Relaxed surfaces of K3Nb3B2O12 (Pmc21)

Miller indices refer to the conventional cell with roughly a = 15.2 Å, b = 4.0 Å, c = 17.5 Å. A slab's termination, or an adsorbate's site, needn't be the most stable one. Unless it was free, the lattice is the bulk crystal's, which may come from another functional.

A (100) slab (8 B, 12 K, 12 Nb and 48 O atoms), relaxed in r2SCAN with the first 32 atoms held:
80
Lattice="3.9549 0 0 0 17.5976 0 0 0 30.7554" pbc="T T F"
O 2.019 4.343 12.936
O 1.936 13.142 12.936
O 2.053 7.155 12.998
O 1.902 15.954 12.998
Nb 1.893 2.469 13.444
Nb 2.062 11.267 13.444
O 0.055 2.399 13.565
O 3.9 11.198 13.565
O 2.045 0.511 13.969
O 1.91 9.31 13.969
B 1.988 7.952 14.107
B 1.967 16.751 14.107
K 3.926 5.331 14.646
K 0.029 14.13 14.646
O 2.042 2.99 15.403
O 2.001 7.392 15.353
O 1.913 11.789 15.403
O 1.954 16.19 15.353
K 3.946 0.929 16.109
K 0.009 9.727 16.109
B 2.007 3.552 16.648
B 1.948 12.35 16.648
O 2.008 4.911 16.785
O 1.947 13.71 16.785
O 0.019 6.799 17.191
O 3.936 15.598 17.191
Nb 1.857 6.868 17.312
Nb 2.098 15.667 17.312
O 1.974 2.754 17.757
O 1.991 8.741 17.82
O 1.981 11.552 17.757
O 1.963 17.54 17.82
O 1.879 7.341 7.851
O 2.076 16.139 7.851
K 3.881 5.702 8.288
K 0.074 14.501 8.288
B 1.932 7.964 8.984
B 2.023 16.763 8.984
O 2.075 0.574 9.202
O 1.88 9.373 9.202
O 0.094 2.561 9.308
O 3.861 11.359 9.308
Nb 1.906 2.404 9.745
Nb 2.048 11.202 9.745
O 2.065 4.353 10.09
O 1.89 13.152 10.09
O 2.055 7.238 10.216
O 1.9 16.037 10.216
O 1.956 1.939 11.529
Nb 1.923 5.735 11.483
O 1.999 10.737 11.529
Nb 2.032 14.534 11.483
O 0.078 5.821 11.556
K 0.038 8.684 11.582
O 3.877 14.619 11.556
K 3.917 17.483 11.582
O 3.934 1.42 19.189
K 3.887 4.284 19.174
O 1.922 6.337 19.226
O 0.021 10.219 19.189
K 0.067 13.082 19.174
O 2.033 15.135 19.226
Nb 1.82 1.332 19.27
Nb 2.135 10.131 19.27
O 1.955 2.832 20.537
O 2 11.631 20.537
O 2.05 8.748 20.668
O 1.905 17.547 20.668
Nb 1.88 6.801 21.012
Nb 2.075 15.599 21.012
O 0.072 6.958 21.452
O 3.883 15.757 21.452
O 2.058 4.971 21.554
O 1.897 13.77 21.554
B 2.003 3.562 21.772
B 1.951 12.361 21.772
K 0.001 1.299 22.467
K 3.954 10.098 22.467
O 1.992 2.94 22.907
O 1.962 11.739 22.907

A (100) slab (8 B, 12 K, 12 Nb and 48 O atoms), relaxed in r2SCAN with the first 36 atoms held:
80
Lattice="3.9549 0 0 0 17.5976 0 0 0 30.2661" pbc="T T F"
K 3.934 -0.001 12.323
O 2.017 1.972 12.323
Nb 1.899 5.72 12.323
O 0.061 5.86 12.323
K 0.021 8.797 12.323
O 1.938 10.771 12.323
Nb 2.056 14.519 12.323
O 3.894 14.659 12.323
O 2.019 4.343 13.692
O 1.936 13.142 13.692
O 2.053 7.155 13.754
O 1.902 15.954 13.754
Nb 1.893 2.469 14.2
Nb 2.062 11.267 14.2
O 0.055 2.399 14.321
O 3.9 11.198 14.321
O 2.045 0.511 14.725
O 1.91 9.31 14.725
B 1.988 7.952 14.863
B 1.967 16.751 14.863
K 3.926 5.331 15.402
K 0.029 14.13 15.402
O 2.001 7.392 16.109
O 1.954 16.19 16.109
O 2.042 2.99 16.159
O 1.913 11.789 16.159
K 3.946 0.929 16.865
K 0.009 9.727 16.865
B 2.007 3.552 17.404
B 1.948 12.35 17.404
O 2.008 4.911 17.541
O 1.947 13.71 17.541
O 0.019 6.799 17.947
O 3.936 15.598 17.947
Nb 1.857 6.868 18.068
Nb 2.098 15.667 18.068
K 0.013 0.835 8.029
K 3.942 9.634 8.029
O 2.033 2.932 8.506
O 1.922 11.731 8.506
O 1.964 7.38 8.568
O 1.99 16.179 8.568
K 3.935 5.351 9.116
K 0.02 14.149 9.116
B 1.982 7.935 9.787
B 1.973 16.734 9.787
O 2.02 0.508 9.928
O 1.935 9.306 9.928
Nb 1.965 2.54 10.281
Nb 1.989 11.339 10.281
O 0.039 2.41 10.372
O 3.915 11.209 10.372
O 2.018 4.413 10.935
O 2.053 7.189 10.95
O 1.937 13.211 10.935
O 1.902 15.987 10.95
O 1.972 2.778 18.56
O 1.983 11.576 18.56
O 1.985 8.728 18.708
O 1.97 17.527 18.708
K 3.932 4.368 19.674
K 0.023 13.167 19.674
Nb 1.914 1.335 19.96
O 3.954 1.527 20.013
Nb 2.041 10.134 19.96
O 0.001 10.326 20.013
O 1.956 6.311 20.059
O 1.999 15.11 20.059
O 1.971 0.022 21.453
O 1.97 2.991 21.476
O 1.983 8.821 21.453
O 1.985 11.79 21.476
Nb 1.924 7.002 21.763
Nb 2.031 15.801 21.763
O 0.012 6.884 22.097
O 3.943 15.683 22.097
B 1.982 3.994 22.225
B 1.973 12.793 22.225
O 1.997 5.081 22.856
O 1.958 13.88 22.856

A (001) slab (8 B, 12 K, 12 Nb and 48 O atoms), relaxed in r2SCAN with the first 40 atoms held:
80
Lattice="3.9549 0 0 0 15.2451 0 0 0 32.6429" pbc="T T F"
O 0.061 0 12.177
Nb 1.899 0 12.316
K 3.926 3.079 12.705
K 3.926 12.166 12.705
O 2.008 5.218 13.125
O 2.008 10.027 13.125
K 3.904 7.623 13.64
O 2.019 1.37 13.693
O 2.019 13.876 13.693
B 2.007 5.082 14.485
B 2.007 10.163 14.485
O 2.042 3.836 15.046
O 2.042 11.409 15.046
O 1.974 6.191 15.283
O 1.974 9.054 15.283
Nb 1.893 1.877 15.568
O 0.055 1.998 15.638
O 0.055 13.247 15.638
Nb 1.893 13.368 15.568
O 2.017 0 16.064
O 3.947 7.623 16.579
Nb 1.831 7.623 16.718
K 3.946 4.543 17.108
K 3.946 10.702 17.108
O 2.045 2.402 17.526
O 2.045 12.843 17.526
K 3.934 0 18.038
O 1.963 6.253 18.094
O 1.963 8.992 18.094
B 1.967 2.54 18.883
B 1.967 12.705 18.883
O 1.954 3.787 19.444
O 1.954 11.459 19.444
O 1.902 1.432 19.68
O 1.902 13.813 19.68
O 3.936 5.624 20.036
Nb 2.098 5.745 19.967
Nb 2.098 9.5 19.967
O 3.936 9.621 20.036
O 1.974 7.623 20.465
O 0.018 7.623 7.525
Nb 2.02 7.623 8.101
K 0.009 4.17 8.494
K 0.009 11.075 8.494
O 1.977 2.384 8.708
O 1.977 12.861 8.708
O 1.993 6.116 9.117
O 1.993 9.129 9.117
K 0.003 0 9.24
B 2.011 2.504 10.028
B 2.011 12.741 10.028
O 2.012 3.801 10.637
O 2.012 11.444 10.637
O 2.055 1.454 10.911
O 2.055 13.791 10.911
O 0.035 5.648 11.182
Nb 1.912 5.675 11.219
O 0.035 9.597 11.182
Nb 1.912 9.57 11.219
O 2.013 7.623 11.492
O 3.911 0 20.94
Nb 2.088 0 21.044
K 0.003 3.215 21.509
K 0.003 12.03 21.509
O 1.952 5.066 21.875
O 1.952 10.179 21.875
O 1.945 1.345 22.457
O 1.945 13.9 22.457
B 1.899 4.98 23.258
B 1.899 10.265 23.258
O 1.679 3.674 23.768
O 1.679 11.571 23.768
O 2.044 5.987 24.087
O 2.044 9.258 24.087
Nb 1.926 1.829 24.266
Nb 1.926 13.416 24.266
K 0.057 7.623 24.41
O 3.702 1.965 24.679
O 3.702 13.28 24.679
O 1.68 0 24.876
